Relaxed crystal structures

RbNa3Li12Si4O16 (I4/m), relaxed in r2SCAN:
{"group": "I4/m", "cell": {"a": 10.842, "c": 6.287}, "sites": [["Rb", "2a", 0, 0, 0], ["Na", "2b", 0, 0, 0.5], ["Na", "4d", 0, 0.5, 0.25], ["Li", "8h", 0.0733, 0.285, 0], ["Li", "16i", 0.107, 0.7658, 0.256], ["Si", "8h", 0.2197, 0.5748, 0], ["O", "8h", 0.1069, 0.6742, 0], ["O", "8h", 0.1609, 0.4348, 0], ["O", "16i", 0.0839, 0.1963, 0.2837]]}

NaLi3SiO4 (I4/m), relaxed in r2SCAN:
{"group": "I4/m", "cell": {"a": 10.805, "c": 6.146}, "sites": [["Na", "2a", 0, 0, 0], ["Na", "2b", 0, 0, 0.5], ["Na", "4d", 0, 0.5, 0.25], ["Li", "8h", 0.0719, 0.2829, 0], ["Li", "16i", 0.1079, 0.7696, 0.2508], ["Si", "8h", 0.2242, 0.5703, 0], ["O", "8h", 0.1121, 0.6708, 0], ["O", "8h", 0.1631, 0.4308, 0], ["O", "16i", 0.0776, 0.191, 0.2786]]}

NaLi3GeO4 (I4/m), relaxed in r2SCAN:
{"group": "I4/m", "cell": {"a": 11.047, "c": 6.259}, "sites": [["Na", "2a", 0, 0, 0], ["Na", "2b", 0, 0, 0.5], ["Na", "4d", 0, 0.5, 0.25], ["Li", "8h", 0.0763, 0.2805, 0], ["Li", "16i", 0.1026, 0.7716, 0.2462], ["Ge", "8h", 0.2257, 0.574, 0], ["O", "8h", 0.103, 0.6737, 0], ["O", "8h", 0.1657, 0.4252, 0], ["O", "16i", 0.0793, 0.185, 0.2664]]}

KLi3SiO4 (I4/m), relaxed in r2SCAN:
{"group": "I4/m", "cell": {"a": 11.122, "c": 6.307}, "sites": [["K", "2a", 0, 0, 0], ["K", "2b", 0, 0, 0.5], ["K", "4d", 0, 0.5, 0.25], ["Li", "8h", 0.085, 0.2843, 0], ["Li", "16i", 0.1077, 0.7667, 0.2488], ["Si", "8h", 0.2252, 0.5739, 0], ["O", "8h", 0.1128, 0.6692, 0], ["O", "8h", 0.1774, 0.4329, 0], ["O", "16i", 0.086, 0.197, 0.2785]]}

CsK3Li12Si4O16 (I4/m), relaxed in r2SCAN:
{"group": "I4/m", "cell": {"a": 11.134, "c": 6.466}, "sites": [["Cs", "2a", 0, 0, 0], ["K", "2b", 0, 0, 0.5], ["K", "4d", 0, 0.5, 0.25], ["Li", "8h", 0.0782, 0.288, 0], ["Li", "16i", 0.1141, 0.7598, 0.255], ["Si", "8h", 0.2199, 0.5774, 0], ["O", "8h", 0.1044, 0.6701, 0], ["O", "8h", 0.1754, 0.4356, 0], ["O", "16i", 0.0943, 0.2042, 0.2841]]}

RbK3Li12Si4O16 (I4/m), relaxed in r2SCAN:
{"group": "I4/m", "cell": {"a": 11.119, "c": 6.372}, "sites": [["Rb", "2a", 0, 0, 0], ["K", "2b", 0, 0, 0.5], ["K", "4d", 0, 0.5, 0.25], ["Li", "8h", 0.0808, 0.286, 0], ["Li", "16i", 0.1103, 0.7641, 0.2518], ["Si", "8h", 0.223, 0.5751, 0], ["O", "8h", 0.1091, 0.6695, 0], ["O", "8h", 0.1763, 0.4337, 0], ["O", "16i", 0.089, 0.1999, 0.2809]]}

KNa3Li12Si4O16 (I4/m), relaxed in r2SCAN:
{"group": "I4/m", "cell": {"a": 10.827, "c": 6.227}, "sites": [["K", "2a", 0, 0, 0], ["Na", "2b", 0, 0, 0.5], ["Na", "4d", 0, 0.5, 0.25], ["Li", "8h", 0.0726, 0.2842, 0], ["Li", "16i", 0.1074, 0.7673, 0.2541], ["Si", "8h", 0.2216, 0.5729, 0], ["O", "8h", 0.1089, 0.6727, 0], ["O", "8h", 0.1618, 0.4331, 0], ["O", "16i", 0.0812, 0.1941, 0.2816]]}

CsNa3Li12Si4O16 (I4/m), relaxed in r2SCAN:
{"group": "I4/m", "cell": {"a": 10.879, "c": 6.372}, "sites": [["Cs", "2a", 0, 0, 0], ["Na", "2b", 0, 0, 0.5], ["Na", "4d", 0, 0.5, 0.25], ["Li", "8h", 0.0742, 0.2865, 0], ["Li", "16i", 0.1075, 0.763, 0.2584], ["Si", "8h", 0.217, 0.5774, 0], ["O", "8h", 0.1032, 0.6753, 0], ["O", "8h", 0.1602, 0.4369, 0], ["O", "16i", 0.0884, 0.2001, 0.2865]]}

RbNa3Li12Ge4O16 (I4/m), relaxed in r2SCAN:
{"group": "I4/m", "cell": {"a": 11.1, "c": 6.391}, "sites": [["Rb", "2a", 0, 0, 0], ["Na", "2b", 0, 0, 0.5], ["Na", "4d", 0, 0.5, 0.25], ["Li", "8h", 0.0778, 0.2825, 0], ["Li", "16i", 0.1014, 0.7684, 0.2521], ["Ge", "8h", 0.2211, 0.5787, 0], ["O", "8h", 0.0988, 0.6781, 0], ["O", "8h", 0.1628, 0.4297, 0], ["O", "16i", 0.0853, 0.1903, 0.2719]]}

RbK3Li12Si4O16 (I4/m), relaxed in PBEsol:
{"group": "I4/m", "cell": {"a": 11.111, "c": 6.371}, "sites": [["Rb", "2a", 0, 0, 0], ["K", "2b", 0, 0, 0.5], ["K", "4d", 0, 0.5, 0.25], ["Li", "8h", 0.0801, 0.2859, 0], ["Li", "16i", 0.1103, 0.7645, 0.252], ["Si", "8h", 0.223, 0.5746, 0], ["O", "8h", 0.1089, 0.6698, 0], ["O", "8h", 0.1754, 0.4327, 0], ["O", "16i", 0.0877, 0.1991, 0.2799]]}
